Relaxed structures from a DFT study of an O vacancy near the interface of amorphous SiO2 on amorphous InGaZnO4 (model 2)

They can include metastable forms and reference structures, such as a clean host or a free molecule. Learned potentials proposed many of the starting structures, and made any amorphous part.

A reaction's end (Ga20H2In20O149Si35Zn20, charge +2), relaxed in r2SCAN:
246
Lattice="11 0 0 0 11 0 0 0 26.7144" pbc="T T T"
In 10.971 9.028 0.041
In 8.403 5.783 0.076
Zn 9.009 1.159 0.211
O 6.977 1.46 0.182
O 3.532 9.053 0.15
Zn 10.726 3.509 0.579
O 7.237 3.959 0.554
O 6.716 6.904 0.734
Zn 5.86 0.149 0.919
O 6.771 9.473 0.891
O 9.712 10.542 0.979
Ga 2.528 10.511 1.064
Zn 2.654 7.57 1.22
O 9.715 7.809 1.285
Zn 2.339 2.55 1.662
O 3.941 6.238 1.674
O 4.197 0.08 1.77
O 9.568 2.415 1.82
O 1.425 9.179 1.797
O 1.019 4.092 1.979
O 1.58 0.849 2.115
O 9.081 5.324 2.094
In 8.465 9.227 2.241
Zn 10.702 6.548 2.309
Zn 10.544 0.706 2.411
In 7.888 3.435 2.574
In 5.709 6.657 2.558
O 1.461 6.832 2.943
O 3.446 3.29 2.998
In 2.805 5.236 3.138
O 6.598 2.02 3.392
O 7.442 7.64 3.45
Ga 4.538 10.263 3.416
O 8.932 10.807 3.543
O 6.744 5.074 3.625
Ga 1.595 8.59 3.611
In 0.03 3.587 3.722
O 3.501 8.764 3.702
O 6.336 10.181 3.719
Ga 8.483 5.992 3.814
Zn 4.791 2.385 3.964
Zn 1.912 0.782 4.125
O 0.219 1.659 4.316
Ga 7.353 0.643 4.4
O 9.149 4.07 4.403
O 4.406 6.249 4.404
O 10.026 6.772 4.432
O 3.811 0.617 4.476
O 0.891 10.012 4.6
Zn 10.109 0.129 5.121
O 1.497 4.656 5.064
Zn 6.851 8.673 5.076
Ga 5.731 5.158 5.286
Ga 3.681 7.701 5.423
O 1.755 7.787 5.546
O 8.622 1.328 5.646
O 4.576 3.653 5.571
O 5.011 8.979 5.939
Ga 2.761 3.707 6.091
In 0.216 6.338 6.077
O 8.224 9.541 6.134
O 6.171 0.869 6.151
O 6.608 6.699 6.164
In 9.038 3.226 6.388
O 7.061 4.217 6.366
Ga 1.062 9.474 6.444
O 2.486 1.873 6.478
In 4.298 10.983 6.45
O 10.983 10.979 6.923
Zn 6.119 2.634 6.958
O 3.912 6.722 7.044
O 9.521 5.286 7.154
Zn 7.859 0.361 7.261
O 2.655 9.887 7.272
Ga 0.88 1.478 7.41
Ga 7.684 5.734 7.355
O 10.803 8.325 7.428
O 10.856 2.991 7.455
Zn 5.534 7.747 7.478
Ga 8.979 8.772 7.574
O 2.756 4.192 7.876
O 7.979 2.25 8.138
O 1.008 6.159 8.202
Zn 3.322 2.333 8.405
Ga 2.896 6.006 8.355
O 8.132 7.326 8.389
O 4.455 0.55 8.545
O 5.218 3.005 8.602
Zn 10.944 4.556 8.585
O 8.342 10.091 8.787
O 1.712 1.447 9.101
O 5.368 8.716 9.057
O 7.084 5.12 9.168
Ga 0.565 7.843 9.206
In 3.52 9.737 9.177
Ga 5.389 4.509 9.633
O 2.494 7.805 9.615
Ga 8.611 2.767 9.768
O 4.114 5.822 9.829
Ga 8.641 6.155 9.861
O 0.394 9.589 10.004
Zn 9.755 10.628 10.03
O 9.955 1.558 10.147
In 5.413 1.493 10.196
O 9.538 4.423 10.169
In 7.005 9.037 10.24
O 10.242 7.109 10.256
Ga 0.694 2.032 10.484
O 1.23 3.8 10.848
O 4.575 3.353 10.995
O 7.356 2.344 11.108
Ga 3.574 7.195 11.139
O 3.397 10.673 11.051
O 7.782 7.161 11.18
O 6.077 10.786 11.174
Ga 2.95 4.015 11.577
O 8.648 9.756 11.556
In 1.477 10.102 11.681
O 5.188 8.055 11.823
Zn 10.773 4.657 11.933
O 0.892 1.089 12.027
H 6.234 4.939 12.116
In 9.64 7.96 12.207
O 3.038 5.757 12.289
O 2.658 8.358 12.369
In 7.521 0.443 12.479
Zn 6.949 3.555 12.65
In 6.44 6.673 12.706
O 10.785 6.309 12.85
In 4.295 9.832 12.76
O 2.843 3.328 13.285
Zn 1.45 7.086 13.267
O 0.279 9.098 13.27
O 6.27 2.062 13.557
O 10.649 3.373 13.66
In 1.277 1.946 13.833
O 8.388 4.567 13.836
H 8.477 5.555 13.823
O 8.185 7.221 13.834
O 2.338 10.679 13.827
O 8.829 0.558 13.955
O 5.692 10.659 14.032
In 3.418 5.013 14.325
O 5.231 6.233 14.403
Si 1.083 9.887 14.483
Si 5.674 1.134 14.753
Si 9.596 3.86 14.793
O 0.085 0.036 15.055
O 2.191 6.494 15.116
O 4.18 1.533 15.229
O 9.111 9.2 15.204
Si 9.458 10.783 15.184
Si 8.197 7.892 15.339
O 8.77 2.766 15.62
O 4.045 8.267 15.626
O 1.768 2.64 15.653
Si 5.306 7.254 15.703
O 6.627 8.16 15.667
O 1.458 8.902 15.69
O 10.179 4.91 15.886
O 6.612 1.266 16.062
Si 2.542 7.78 16.074
Si 3.251 2.449 16.175
O 4.034 3.98 16.171
O 8.743 6.938 16.488
O 9.014 0.371 16.616
Si 8.077 1.682 16.61
O 5.178 6.253 16.959
Si 9.56 5.718 17.168
Si 4.805 4.756 17.447
O 2.555 7.562 17.65
O 3.183 1.939 17.677
O 6.115 3.947 17.828
O 8.551 4.822 18.035
O 8.005 2.249 18.109
O 10.654 6.314 18.183
O 0.76 0.81 18.405
Si 7.532 3.711 18.597
O 3.756 4.796 18.639
Si 2.032 1.787 18.806
O 1.429 3.218 19.249
Si 2.64 7.946 19.231
O 9.887 9.787 19.265
O 3.062 9.479 19.488
Si 10.873 0.065 19.566
Si 10.924 6.607 19.771
O 1.215 7.564 19.863
O 2.907 1.106 19.984
O 3.74 7.038 19.961
Si 3.868 5.448 20.134
O 7.408 3.772 20.191
O 9.95 1.158 20.35
O 0.163 5.175 20.506
O 9.741 7.461 20.483
Si 2.585 10.626 20.544
Si 9.314 9.019 20.626
O 0.988 10.511 20.613
Si 1.298 4.019 20.656
O 5.324 5.223 20.709
O 2.701 4.763 21.002
O 7.72 9.072 20.969
Si 6.523 4.413 21.395
Si 9.403 0.625 21.793
O 1.023 2.897 21.787
O 9.843 10.018 21.847
O 7.781 0.566 21.89
O 3.194 10.521 22.005
Si 7.246 10.04 22.216
O 5.859 3.237 22.271
O 7.365 5.457 22.254
O 5.654 9.904 22.305
O 10.044 1.567 22.933
Si 4.412 10.622 23.036
Si 0.477 2.292 23.174
O 4.888 1.104 23.445
O 9.628 4.99 23.402
O 8.81 7.412 23.362
Si 8.269 5.883 23.519
Si 5.306 2.638 23.642
O 7.84 9.75 23.708
O 1.384 1.226 24.017
O 3.948 3.377 24.197
O 0.494 3.493 24.243
O 0.935 6.025 24.28
Si 8.866 8.678 24.369
O 3.893 9.912 24.381
Si 10.784 4.904 24.497
O 6.459 2.845 24.777
O 3.208 7.347 24.817
O 10.305 9.186 24.824
O 7.558 5.639 24.921
Si 2.044 6.379 25.4
O 5.578 8.302 25.44
Si 4 8.653 25.369
Si 1.194 1.265 25.637
Si 3.453 3.534 25.723
O 8.164 8.194 25.785
O 2.732 4.962 25.934
O 10.236 4.919 26.05
O 10.774 1.826 26.192
O 1.517 10.802 26.24
O 2.371 2.359 26.256
Si 6.357 2.921 26.393
Si 6.736 8.243 26.528
O 1.284 7.152 26.604
O 4.747 3.187 26.691

A reaction's end (Ga20H2In20O149Si35Zn20, charge +2), relaxed in r2SCAN:
246
Lattice="11 0 0 0 11 0 0 0 26.7144" pbc="T T T"
In 10.95 9 0.046
In 8.385 5.768 0.094
O 3.501 9.031 0.14
Zn 8.993 1.126 0.209
O 6.962 1.438 0.151
O 7.223 3.933 0.549
Zn 10.698 3.485 0.586
O 6.702 6.892 0.75
Zn 5.843 0.144 0.912
O 6.735 9.455 0.91
O 9.691 10.51 0.991
Ga 2.51 10.484 1.062
Zn 2.635 7.538 1.212
O 9.693 7.769 1.285
Zn 2.325 2.527 1.649
O 3.925 6.22 1.681
O 4.183 0.047 1.768
O 9.541 2.381 1.823
O 1.415 9.148 1.804
O 0.997 4.06 1.986
O 1.565 0.826 2.109
O 9.058 5.289 2.108
In 8.438 9.186 2.25
Zn 10.68 6.514 2.323
Zn 10.521 0.676 2.416
In 7.86 3.396 2.576
In 5.694 6.623 2.574
O 1.444 6.798 2.945
O 3.454 3.27 2.963
In 2.793 5.204 3.144
O 6.572 1.966 3.379
Ga 4.521 10.234 3.412
O 7.427 7.598 3.477
O 6.723 5.031 3.642
Ga 1.58 8.552 3.62
O 8.901 10.758 3.554
In 0.013 3.551 3.729
O 3.484 8.742 3.74
Ga 8.463 5.946 3.833
O 6.306 10.122 3.755
Zn 4.769 2.355 3.965
Zn 1.888 0.735 4.114
O 0.198 1.616 4.307
Ga 7.323 0.599 4.409
O 9.129 4.027 4.413
O 4.394 6.22 4.408
O 10.013 6.723 4.442
O 3.786 0.585 4.474
O 0.858 9.972 4.602
Zn 10.088 0.094 5.123
O 1.487 4.609 5.072
Zn 6.827 8.621 5.115
Ga 5.702 5.116 5.306
Ga 3.664 7.665 5.442
O 8.6 1.282 5.648
O 4.546 3.612 5.566
O 1.728 7.749 5.553
O 4.998 8.924 6.015
O 6.155 0.809 6.145
Ga 2.746 3.671 6.119
In 0.201 6.286 6.082
O 6.577 6.649 6.205
O 8.2 9.478 6.186
In 9.018 3.18 6.393
O 7.021 4.155 6.387
Ga 1.022 9.43 6.447
In 4.272 10.937 6.445
O 2.474 1.831 6.503
O 10.953 10.943 6.933
Zn 6.131 2.549 6.989
O 3.891 6.651 7.032
O 9.473 5.247 7.171
Zn 7.849 0.29 7.272
O 2.612 9.854 7.265
Ga 0.86 1.433 7.421
O 10.855 2.959 7.435
Ga 7.638 5.668 7.389
Zn 5.484 7.682 7.55
O 10.779 8.296 7.472
Ga 8.944 8.706 7.632
O 2.795 4.146 7.905
O 7.992 2.185 8.125
O 0.977 6.088 8.162
Zn 3.309 2.255 8.404
Ga 2.865 5.981 8.361
O 4.466 0.415 8.536
O 8.062 7.274 8.455
O 5.209 2.833 8.638
Zn 10.905 4.512 8.579
O 8.305 10.017 8.844
O 1.689 1.405 9.123
O 7.039 5.033 9.187
Ga 0.578 7.798 9.215
O 5.268 8.497 9.243
In 3.472 9.659 9.168
O 2.491 7.718 9.532
Ga 5.329 4.382 9.569
Ga 8.566 2.676 9.779
O 4.144 5.765 9.791
Ga 8.625 6.077 9.88
Zn 9.753 10.572 10.045
O 0.404 9.528 10.123
O 9.954 1.506 10.159
O 9.503 4.355 10.153
O 10.24 7.039 10.219
In 5.208 1.33 10.332
In 6.992 8.884 10.326
Ga 0.673 2.045 10.49
O 1.188 3.829 10.815
O 4.456 3.279 10.982
O 3.495 10.759 11.017
O 7.325 2.247 11.117
Ga 3.818 7.16 11.087
O 6.072 10.655 11.248
O 7.857 7.021 11.281
Ga 2.885 4.031 11.593
H 6.316 5.068 11.612
O 8.661 9.695 11.574
In 1.575 10.205 11.701
Zn 10.711 4.758 11.828
H 5.693 4.75 11.908
O 5.403 7.928 11.991
O 0.945 1.186 12.082
In 9.77 7.976 12.185
O 2.804 8.376 12.162
O 3.183 5.769 12.268
In 7.526 0.314 12.521
In 4.408 9.766 12.74
Zn 7.303 3.269 12.781
O 10.94 6.361 12.781
In 6.828 6.7 13.051
Zn 1.594 7.17 13.146
O 2.668 3.449 13.33
O 0.403 9.098 13.288
O 6.155 1.992 13.508
O 8.086 4.869 13.466
O 10.359 3.614 13.593
O 8.996 0.831 13.767
In 0.979 2.224 13.845
O 2.522 10.551 13.756
O 8.43 7.676 13.937
O 5.756 10.601 14.103
In 3.439 5.093 14.317
O 5.329 6.218 14.453
Si 1.212 9.936 14.46
Si 9.215 4.275 14.565
Si 5.673 1.099 14.778
O 0.22 0.165 14.896
Si 9.578 0.146 15.09
O 2.22 6.612 15.057
O 4.195 1.53 15.283
O 8.283 3.2 15.35
O 8.948 9.705 15.4
Si 8.286 8.252 15.45
O 4.101 8.292 15.63
O 1.7 2.603 15.668
O 9.819 5.222 15.734
Si 5.347 7.264 15.748
O 6.678 8.149 15.734
O 1.521 9.033 15.752
O 6.7 1.254 16.032
Si 2.577 7.857 16.069
Si 3.196 2.45 16.154
O 3.936 4.015 16.158
O 9.332 1.043 16.395
Si 8.063 2.03 16.458
O 8.975 7.447 16.642
O 5.128 6.265 16.992
Si 9.411 5.973 17.134
Si 4.677 4.781 17.459
O 2.575 7.576 17.637
O 3.139 1.981 17.674
O 5.941 3.925 17.886
O 8.189 5.225 17.884
O 8.082 2.588 17.96
O 10.595 6.162 18.202
O 0.739 0.81 18.408
Si 7.433 3.946 18.532
O 3.621 4.861 18.642
Si 2 1.8 18.807
Si 2.595 7.952 19.223
O 9.864 9.793 19.25
O 1.385 3.219 19.27
O 3.008 9.486 19.483
Si 10.847 0.072 19.567
Si 10.877 6.569 19.762
O 1.15 7.555 19.794
O 2.886 1.112 19.976
O 3.667 7.058 20.013
O 7.42 3.939 20.136
Si 3.796 5.465 20.155
O 9.908 1.156 20.345
O 9.695 7.448 20.447
Si 2.554 10.638 20.546
O 0.134 5.174 20.556
Si 9.283 9.011 20.602
O 0.956 10.532 20.628
Si 1.259 4.007 20.682
O 5.265 5.225 20.694
O 7.689 9.06 20.948
O 2.662 4.749 21.04
Si 6.498 4.463 21.376
Si 9.367 0.61 21.786
O 0.986 2.872 21.797
O 9.809 10.002 21.831
O 7.745 0.55 21.878
O 3.172 10.526 22.003
O 5.881 3.242 22.234
Si 7.217 10.022 22.203
O 7.301 5.504 22.276
O 5.626 9.877 22.291
O 10.006 1.539 22.937
Si 4.399 10.618 23.025
Si 0.437 2.267 23.181
O 4.9 1.101 23.405
O 9.573 4.972 23.415
O 8.802 7.407 23.38
Si 8.231 5.89 23.537
Si 5.315 2.637 23.605
O 7.812 9.739 23.695
O 1.352 1.206 24.017
O 3.949 3.364 24.166
O 0.445 3.471 24.245
O 0.897 6.002 24.274
Si 8.84 8.681 24.377
O 3.893 9.916 24.381
Si 10.741 4.885 24.5
O 6.46 2.844 24.75
O 3.169 7.349 24.791
O 10.277 9.195 24.834
O 7.526 5.654 24.943
Si 2.019 6.364 25.379
O 5.547 8.273 25.449
Si 3.974 8.643 25.358
Si 1.177 1.246 25.638
Si 3.445 3.517 25.692
O 8.134 8.21 25.794
O 2.726 4.949 25.899
O 10.208 4.899 26.057
O 10.759 1.803 26.203
O 2.359 2.347 26.237
O 1.501 10.783 26.239
Si 6.349 2.905 26.367
Si 6.707 8.229 26.538
O 1.266 7.128 26.595
O 4.738 3.168 26.66

A reaction's end (Ga20H2In20O149Si35Zn20, charge +2), relaxed in HSE06:
246
Lattice="11 0 0 0 11 0 0 0 26.7144" pbc="T T T"
In 8.343 5.684 0.008
In 0.049 8.978 0.016
O 6.951 1.366 0.091
O 3.572 9.037 0.139
Zn 9 1.08 0.154
O 7.247 3.865 0.482
Zn 10.664 3.463 0.598
O 6.739 6.857 0.73
Zn 5.854 0.063 0.881
O 6.829 9.417 0.9
O 9.767 10.479 0.901
Ga 2.573 10.498 1.085
Zn 2.737 7.535 1.223
O 9.862 7.763 1.296
Zn 2.3 2.599 1.649
O 9.486 2.314 1.744
O 4.029 6.229 1.735
O 4.238 0.021 1.818
O 1.503 9.153 1.812
O 0.913 4.075 2.025
O 9.039 5.297 2.037
O 1.619 0.855 2.117
Zn 10.82 6.403 2.23
In 8.585 9.141 2.162
Zn 10.594 0.697 2.33
In 7.916 3.445 2.526
In 5.791 6.644 2.599
O 1.561 6.785 2.948
O 3.458 3.304 2.951
In 2.942 5.251 3.248
O 6.619 2.024 3.317
O 7.521 7.641 3.427
O 9.041 10.756 3.429
Ga 4.578 10.288 3.506
Ga 1.68 8.546 3.616
O 6.805 5.067 3.687
Ga 8.545 5.981 3.772
O 3.571 8.775 3.756
O 6.379 10.221 3.791
In 0.128 3.565 3.857
Zn 4.811 2.4 3.969
Ga 7.521 0.642 4.127
Zn 1.934 0.742 4.125
O 0.221 1.605 4.327
O 9.176 4.003 4.358
O 4.498 6.287 4.449
O 10.141 6.646 4.364
O 3.854 0.641 4.542
O 0.945 9.964 4.609
Zn 10.101 0.054 5.122
O 1.583 4.607 5.141
Zn 6.891 8.675 5.074
Ga 5.767 5.127 5.357
O 4.548 3.692 5.475
Ga 3.776 7.735 5.481
O 1.845 7.753 5.542
O 8.522 1.269 5.569
In 0.325 6.307 6.032
O 5.078 9.035 5.999
O 8.38 9.511 6.003
Ga 2.845 3.609 6.173
O 6.679 6.706 6.155
In 8.951 3.203 6.305
Ga 1.148 9.444 6.437
O 2.468 1.803 6.497
In 4.221 0.15 6.61
O 6.981 4.174 6.557
O 6.044 1.034 6.69
O 10.997 10.921 6.927
O 9.562 5.324 7.05
O 4.017 6.706 7.09
Zn 7.775 0.284 7.161
Ga 0.828 1.49 7.336
O 10.854 3.025 7.251
Ga 7.757 5.772 7.331
O 2.725 9.812 7.295
O 10.937 8.276 7.427
Zn 5.605 7.791 7.507
Ga 9.127 8.776 7.453
Zn 6.26 2.657 7.694
O 3.027 4.071 7.951
O 8.216 2.293 8.149
O 1.153 6.06 8.154
O 8.241 7.422 8.333
Zn 10.935 4.558 8.437
Ga 3.064 5.908 8.402
O 8.53 10.133 8.629
O 4.169 0.619 8.791
Zn 3.131 2.351 8.864
O 1.369 1.443 9.11
O 7.243 5.272 9.127
O 5.47 8.762 9.116
Ga 0.741 7.75 9.189
In 3.525 9.614 9.229
O 5.802 2.915 9.624
O 2.639 7.637 9.615
Zn 10.146 10.528 9.627
Ga 8.778 2.881 9.733
Ga 8.748 6.288 9.803
O 4.232 5.7 9.91
O 0.796 9.583 9.911
O 9.63 4.511 10.031
Ga 5.747 4.7 10.033
In 7.209 9.133 10.121
O 10.371 7.146 10.244
O 9.825 1.438 10.387
Ga 0.623 1.966 10.651
In 4.897 1.098 10.75
O 3.459 2.556 10.82
H 6.843 2.675 10.769
O 0.971 3.741 10.998
O 6.58 10.97 11.004
O 7.842 7.227 11.148
Ga 3.647 7.019 11.221
O 7.693 2.672 11.314
O 9.04 9.719 11.257
O 3.629 10.395 11.254
H 6.054 4.922 11.691
In 8.339 0.586 11.849
Ga 2.664 3.844 11.752
In 1.579 10.067 11.783
Zn 10.568 4.729 11.888
O 5.163 7.792 12.074
O 0.862 1.028 12.19
In 9.644 7.966 12.231
O 3.015 5.585 12.305
O 2.561 8.165 12.342
In 6.695 6.519 12.78
O 10.67 6.298 12.895
In 4.187 9.387 13.15
Zn 7.085 3.265 13.26
Zn 1.352 6.992 13.292
O 0.207 9.059 13.296
O 5.683 2.095 13.357
O 2.542 3.362 13.513
O 8.089 4.891 13.481
O 10.31 3.525 13.63
O 8.808 0.827 13.758
O 8.134 7.683 13.804
O 2.336 10.419 13.863
In 0.885 2.116 13.962
O 5.455 10.593 14.113
In 3.401 5.021 14.35
O 5.279 6.101 14.411
Si 0.988 9.834 14.509
Si 5.403 1.104 14.633
Si 9.195 4.265 14.558
O 0.017 0.073 14.944
Si 9.366 0.083 15.053
O 2.094 6.458 15.131
O 8.151 3.183 15.242
O 3.966 1.496 15.285
Si 8.084 8.191 15.34
O 8.777 9.627 15.32
O 3.949 8.189 15.418
Si 5.23 7.179 15.657
O 6.507 8.119 15.742
O 1.321 8.868 15.75
O 6.48 1.356 15.845
O 1.506 2.478 15.819
O 9.809 5.098 15.791
Si 2.46 7.767 16.042
Si 3.035 2.401 16.213
O 3.758 3.975 16.21
O 9.072 0.971 16.348
Si 7.854 2.014 16.358
O 8.84 7.345 16.463
O 4.927 6.245 16.925
Si 9.319 5.948 17.1
Si 4.524 4.772 17.464
O 2.617 7.613 17.611
O 3.102 1.962 17.741
O 7.905 2.579 17.854
O 5.823 3.963 17.851
O 8.099 5.209 17.853
O 10.47 6.225 18.178
O 0.705 0.814 18.465
Si 7.316 3.94 18.473
O 3.543 4.887 18.699
Si 1.965 1.796 18.871
Si 2.575 7.97 19.2
O 1.366 3.223 19.312
O 9.829 9.809 19.278
O 2.97 9.505 19.459
Si 10.82 0.07 19.615
Si 10.83 6.592 19.728
O 1.113 7.559 19.707
O 2.839 1.111 20.049
O 3.621 7.089 20.036
O 7.32 3.908 20.071
Si 3.75 5.499 20.201
O 9.893 1.157 20.398
O 0.102 5.198 20.509
O 9.686 7.469 20.465
Si 9.265 9.022 20.626
Si 2.527 10.615 20.564
Si 1.223 4.039 20.702
O 5.22 5.262 20.738
O 0.931 10.502 20.659
O 7.679 9.069 20.978
O 2.612 4.792 21.087
Si 6.468 4.46 21.343
Si 9.362 0.609 21.837
O 0.934 2.917 21.823
O 7.745 0.546 21.946
O 9.796 10.002 21.858
O 3.177 10.434 21.998
O 5.865 3.246 22.211
O 7.364 5.46 22.197
O 5.647 9.856 22.337
Si 7.234 10.01 22.252
O 10.014 1.53 22.984
Si 4.396 10.596 23.017
Si 0.436 2.278 23.207
O 4.849 1.103 23.335
O 8.799 7.389 23.343
O 9.626 4.988 23.407
Si 8.255 5.864 23.479
Si 5.302 2.62 23.569
O 7.847 9.713 23.735
O 1.376 1.22 24.019
O 3.958 3.359 24.15
O 0.458 3.472 24.278
O 0.946 5.995 24.297
Si 8.881 8.633 24.372
O 3.922 9.922 24.395
Si 10.774 4.896 24.51
O 6.457 2.78 24.706
O 3.23 7.35 24.783
O 10.328 9.112 24.818
O 7.513 5.605 24.858
Si 2.089 6.361 25.377
O 5.604 8.284 25.445
Si 4.028 8.644 25.358
Si 1.22 1.255 25.643
Si 3.48 3.512 25.68
O 8.191 8.127 25.788
O 2.8 4.958 25.899
O 10.215 4.908 26.055
O 10.8 1.789 26.203
O 2.378 2.373 26.237
O 1.577 10.802 26.25
Si 6.359 2.834 26.322
Si 6.763 8.197 26.529
O 4.766 3.133 26.631
O 1.361 7.125 26.602

A reaction's end (Ga20H2In20O149Si35Zn20, charge +2), relaxed in HSE06:
246
Lattice="11 0 0 0 11 0 0 0 26.7144" pbc="T T T"
In 8.317 5.654 0.037
In 10.954 9.012 0.048
O 6.916 1.383 0.117
O 3.513 9.047 0.105
Zn 8.97 1.115 0.171
O 7.192 3.869 0.537
Zn 10.674 3.474 0.584
O 6.721 6.848 0.731
Zn 5.821 0.06 0.867
O 6.759 9.402 0.908
Ga 2.514 10.498 1.046
O 9.695 10.524 0.972
Zn 2.659 7.559 1.19
O 9.757 7.832 1.34
Zn 2.304 2.564 1.645
O 3.957 6.258 1.698
O 4.184 0.022 1.772
O 9.482 2.363 1.756
O 1.446 9.155 1.791
O 0.953 4.069 1.993
O 1.576 0.844 2.083
O 9.034 5.297 2.057
In 8.471 9.201 2.243
Zn 10.71 6.481 2.264
Zn 10.511 0.718 2.383
In 7.872 3.393 2.58
In 5.729 6.636 2.567
O 1.464 6.8 2.939
O 3.433 3.308 2.964
In 2.835 5.247 3.153
O 6.571 2.005 3.408
Ga 4.512 10.25 3.431
O 7.438 7.614 3.465
O 8.889 10.77 3.545
O 6.743 5.053 3.634
Ga 1.583 8.556 3.606
In 0.067 3.589 3.784
Ga 8.482 5.961 3.785
O 3.477 8.761 3.754
O 6.296 10.147 3.762
Zn 4.75 2.378 3.963
Zn 1.879 0.718 4.079
O 0.198 1.631 4.26
Ga 7.32 0.617 4.4
O 9.15 4.013 4.374
O 4.41 6.245 4.409
O 10.037 6.682 4.419
O 3.776 0.6 4.489
O 0.861 9.972 4.589
Zn 10.093 0.12 5.104
O 1.504 4.633 5.095
Zn 6.833 8.648 5.106
Ga 5.722 5.135 5.294
Ga 3.664 7.688 5.44
O 8.593 1.291 5.64
O 4.554 3.65 5.558
O 1.722 7.769 5.553
O 4.997 8.948 6.003
Ga 2.77 3.708 6.144
In 0.207 6.316 6.076
O 6.148 0.822 6.16
O 6.572 6.65 6.211
O 8.202 9.482 6.199
In 9.011 3.189 6.363
O 7.041 4.166 6.37
Ga 1.038 9.454 6.443
O 2.482 1.878 6.526
In 4.279 10.953 6.46
O 10.983 10.973 6.902
Zn 6.144 2.57 6.989
O 3.868 6.698 7.038
O 9.475 5.26 7.131
Zn 7.849 0.295 7.262
O 2.628 9.873 7.275
Ga 0.863 1.466 7.419
O 10.838 2.974 7.406
Ga 7.646 5.676 7.379
Zn 5.483 7.699 7.531
O 10.787 8.333 7.484
Ga 8.95 8.717 7.642
O 2.819 4.189 7.923
O 8.002 2.196 8.118
O 0.965 6.109 8.155
Zn 3.301 2.278 8.427
Ga 2.854 6.024 8.372
O 8.083 7.272 8.441
Zn 10.866 4.538 8.538
O 4.45 0.452 8.564
O 5.215 2.867 8.63
O 8.304 10.019 8.854
O 1.663 1.444 9.127
O 7.022 5.061 9.172
Ga 0.56 7.815 9.227
O 5.299 8.557 9.2
In 3.492 9.665 9.173
O 2.472 7.737 9.548
Ga 5.307 4.417 9.557
Ga 8.566 2.687 9.771
O 4.144 5.809 9.795
Ga 8.605 6.093 9.88
O 9.49 4.37 10.132
Zn 9.724 10.584 10.078
O 9.939 1.519 10.188
O 10.221 7.048 10.226
O 0.362 9.524 10.164
In 5.294 1.378 10.293
In 6.976 8.908 10.322
Ga 0.664 2.032 10.519
O 1.184 3.801 10.88
O 4.44 3.278 10.957
O 3.454 10.684 11.027
O 7.298 2.273 11.085
Ga 3.772 7.139 11.131
O 6.058 10.683 11.236
O 7.825 7.027 11.28
Ga 2.885 3.992 11.629
H 6.323 5.063 11.593
O 8.617 9.68 11.591
In 1.551 10.173 11.721
Zn 10.697 4.753 11.83
H 5.683 4.782 11.891
O 5.365 7.932 11.988
O 0.941 1.164 12.104
In 9.736 7.97 12.185
O 2.762 8.332 12.209
O 3.192 5.727 12.287
In 7.474 0.259 12.573
In 4.364 9.749 12.735
Zn 7.28 3.253 12.77
O 10.893 6.361 12.781
In 6.799 6.707 13.044
Zn 1.533 7.168 13.203
O 0.375 9.084 13.309
O 2.678 3.434 13.37
O 6.161 1.955 13.511
O 8.059 4.846 13.482
O 10.338 3.59 13.597
O 8.963 0.765 13.786
In 0.971 2.224 13.849
O 2.501 10.522 13.768
O 8.383 7.679 13.939
O 5.722 10.582 14.088
In 3.437 5.093 14.33
O 5.323 6.223 14.457
Si 1.191 9.919 14.474
Si 9.191 4.244 14.567
Si 5.655 1.074 14.779
O 0.201 0.142 14.911
Si 9.564 0.106 15.109
O 2.213 6.595 15.072
O 4.188 1.523 15.281
O 8.271 3.161 15.353
O 8.953 9.663 15.437
Si 8.265 8.226 15.464
O 4.089 8.275 15.644
O 1.688 2.563 15.673
O 9.805 5.18 15.737
Si 5.337 7.254 15.76
O 6.661 8.144 15.763
O 1.509 9.01 15.758
O 6.684 1.213 16.028
Si 2.569 7.841 16.078
Si 3.185 2.434 16.153
O 3.915 4.003 16.161
O 9.31 1.008 16.406
Si 8.043 1.992 16.456
O 8.948 7.394 16.636
O 5.118 6.241 16.988
Si 9.401 5.932 17.134
Si 4.666 4.762 17.458
O 2.569 7.552 17.639
O 3.142 1.966 17.671
O 5.932 3.906 17.87
O 8.192 5.178 17.89
O 8.05 2.546 17.958
O 10.586 6.141 18.194
O 0.747 0.797 18.407
Si 7.417 3.91 18.524
O 3.625 4.85 18.649
Si 2.008 1.782 18.806
Si 2.592 7.934 19.22
O 9.875 9.782 19.235
O 1.398 3.2 19.271
O 3.005 9.467 19.465
Si 10.855 0.058 19.56
Si 10.875 6.552 19.749
O 1.147 7.533 19.783
O 2.896 1.088 19.966
O 3.662 7.047 20.017
O 7.395 3.902 20.124
Si 3.793 5.456 20.159
O 9.914 1.14 20.331
O 9.701 7.44 20.429
O 0.135 5.158 20.539
Si 2.56 10.615 20.53
Si 9.293 9.001 20.582
O 0.964 10.517 20.618
Si 1.261 3.997 20.675
O 5.259 5.22 20.698
O 7.702 9.051 20.927
O 2.658 4.742 21.038
Si 6.493 4.45 21.363
Si 9.376 0.596 21.77
O 0.984 2.868 21.79
O 9.816 9.991 21.809
O 7.759 0.533 21.868
O 3.187 10.485 21.979
O 5.881 3.242 22.233
O 7.322 5.495 22.23
Si 7.24 10.004 22.188
O 5.649 9.867 22.27
O 10.011 1.527 22.918
Si 4.416 10.598 22.994
Si 0.433 2.262 23.17
O 4.887 1.091 23.362
O 9.576 4.965 23.402
O 8.809 7.388 23.366
Si 8.232 5.877 23.502
Si 5.303 2.62 23.587
O 7.831 9.715 23.679
O 1.348 1.207 24.006
O 3.94 3.344 24.147
O 0.435 3.467 24.23
O 0.896 5.992 24.276
Si 8.851 8.655 24.369
O 3.931 9.894 24.353
Si 10.737 4.879 24.49
O 6.438 2.808 24.74
O 3.175 7.344 24.773
O 10.281 9.167 24.837
O 7.495 5.626 24.887
Si 3.991 8.63 25.337
Si 2.027 6.362 25.367
O 5.558 8.245 25.455
Si 1.17 1.254 25.625
Si 3.436 3.51 25.668
O 8.147 8.17 25.779
O 2.745 4.951 25.877
O 10.185 4.888 26.038
O 10.752 1.802 26.179
O 2.34 2.363 26.22
O 1.505 10.796 26.228
Si 6.315 2.848 26.354
Si 6.729 8.188 26.528
O 4.715 3.142 26.64
O 1.286 7.123 26.586
